Relaxed structures: Al0.8125Ga0.1875N/GaN on Al0.5Ga0.5N(10−10)

Each layer is strained to the substrate's lattice, and an alloy is one quasirandom cell.

Bulk Al0.8125Ga0.1875N, strained in its (10-10) plane (13 Al, 3 Ga and 16 N atoms), relaxed in r2SCAN+rVV10:
32
Lattice="10.152 0 0 0 6.284 0 0 -3.142 5.3651" pbc="T T T"
N 0.626 1.536 0.882
Al 3.809 1.567 0.895
N 5.716 1.57 0.902
Al 8.861 1.568 0.895
N 0.602 4.75 0.92
Al 3.821 4.717 0.9
N 5.726 4.713 0.904
Al 8.849 4.715 0.897
N 8.227 0.002 1.744
Al 1.271 0.001 1.781
N 3.188 -0.001 1.778
Al 6.326 0.001 1.785
Ga 1.265 3.144 1.784
N 3.238 3.143 1.781
Al 6.333 3.14 1.785
N 8.252 3.139 1.778
N 0.686 -0.033 3.567
Al 3.805 -0.006 3.576
N 5.72 -0.003 3.583
Ga 8.869 -0.004 3.579
Al 3.821 3.148 3.58
N 5.726 3.144 3.582
Al 8.849 3.144 3.579
N 0.603 3.178 3.603
Al 1.272 -1.576 4.474
N 3.188 -1.575 4.466
Al 6.325 -1.572 4.471
N 8.226 -1.604 4.485
Ga 1.278 1.58 4.471
N 3.248 1.574 4.465
Al 6.322 1.571 4.469
N 8.23 1.602 4.481

A superlattice of the two layers (26 Al, 38 Ga and 64 N atoms), relaxed in r2SCAN:
128
Lattice="10.152 0 0 0 6.284 0 0 0 21.8722" pbc="T T T"
N 0.602 1.534 0.911
Al 3.802 1.568 0.905
N 5.7 1.572 0.936
Al 8.854 1.572 0.895
Al 3.802 4.717 0.902
N 5.699 4.713 0.933
Al 8.854 4.713 0.892
N 0.6 4.752 0.899
N 8.215 0 1.729
N 3.176 0 1.779
Al 6.318 -0.001 1.791
Ga 1.256 3.148 1.781
N 3.224 3.143 1.783
Al 6.326 3.143 1.794
N 8.241 3.143 1.775
Al 1.265 6.28 1.777
Al 3.809 3.148 3.579
N 5.715 3.145 3.587
Al 8.838 3.146 3.575
N 0.591 3.181 3.601
N 0.675 6.246 3.562
Al 3.796 6.277 3.574
N 5.711 6.281 3.586
Ga 8.859 6.28 3.57
Ga 1.265 1.578 4.466
N 3.237 1.574 4.461
Al 6.312 1.572 4.469
N 8.22 1.602 4.474
Al 1.261 4.708 4.474
N 3.177 4.709 4.463
Al 6.314 4.712 4.472
N 8.215 4.682 4.479
N 0.615 4.678 6.248
N 0.592 1.606 6.284
Al 3.81 1.574 6.259
N 5.716 1.57 6.267
Al 8.838 1.573 6.255
Al 3.798 4.709 6.254
N 5.705 4.713 6.266
Al 8.85 4.71 6.254
N 3.226 0.001 7.137
Al 1.26 3.143 7.144
N 3.177 3.141 7.133
Al 6.314 3.143 7.145
N 8.214 3.144 7.099
Al 6.323 6.282 7.147
N 8.243 6.281 7.137
Ga 1.253 0.001 7.155
Al 3.814 0.005 8.932
N 5.715 0.002 8.943
Al 8.844 0.002 8.935
N 0.673 3.107 8.929
Al 3.8 3.136 8.926
N 5.71 3.139 8.943
Ga 8.863 3.138 8.933
N 0.591 0.034 8.981
N 8.209 1.537 9.823
Al 1.267 1.569 9.838
N 3.169 1.567 9.79
Al 6.319 1.57 9.825
Ga 1.27 4.715 9.842
N 3.227 4.715 9.793
Al 6.318 4.713 9.824
N 8.216 4.745 9.821
N 0.673 1.573 11.619
Ga 3.802 1.57 11.644
N 5.74 1.57 11.613
N 5.751 4.713 11.618
Ga 8.88 1.567 11.651
N 0.653 4.711 11.67
Ga 3.814 4.713 11.653
Ga 8.867 4.716 11.658
Ga 1.263 0.005 12.596
N 3.199 0 12.598
Ga 6.34 0.003 12.582
N 8.274 0.004 12.612
Ga 1.264 3.136 12.598
N 3.2 3.141 12.597
Ga 6.34 3.139 12.58
N 8.274 3.138 12.601
N 0.66 0.003 14.436
Ga 3.805 0 14.442
N 5.735 0 14.425
Ga 8.88 0.001 14.448
N 0.659 3.139 14.436
Ga 3.806 3.141 14.441
N 5.736 3.142 14.424
Ga 8.879 3.141 14.443
Ga 1.267 1.572 15.383
N 3.198 1.571 15.391
Ga 6.341 1.571 15.376
N 8.272 1.572 15.393
Ga 1.266 4.712 15.378
N 3.198 4.713 15.389
Ga 6.341 4.713 15.375
N 8.273 4.712 15.391
N 0.658 1.572 17.22
Ga 3.804 1.572 17.234
N 5.734 1.571 17.218
Ga 8.878 1.571 17.233
N 0.658 4.712 17.218
Ga 3.804 4.713 17.233
N 5.734 4.713 17.217
Ga 8.878 4.713 17.233
Ga 1.266 0 18.16
N 3.197 0 18.181
Ga 6.34 0 18.166
N 8.271 0 18.179
Ga 1.265 3.142 18.165
N 3.197 3.142 18.183
Ga 6.341 3.142 18.166
N 8.272 3.142 18.179
N 0.658 0.001 19.994
Ga 3.799 0.001 20.026
N 5.734 0.001 20.007
Ga 8.874 0 20.022
N 0.661 3.142 20.005
Ga 3.799 3.142 20.027
N 5.734 3.142 20.007
Ga 8.876 3.142 20.02
Ga 1.262 1.567 20.949
Ga 1.263 4.718 20.943
N 3.205 1.571 20.995
Ga 6.339 1.571 20.958
N 8.279 1.574 20.981
N 3.205 4.713 20.993
Ga 6.338 4.713 20.956
N 8.277 4.711 20.979
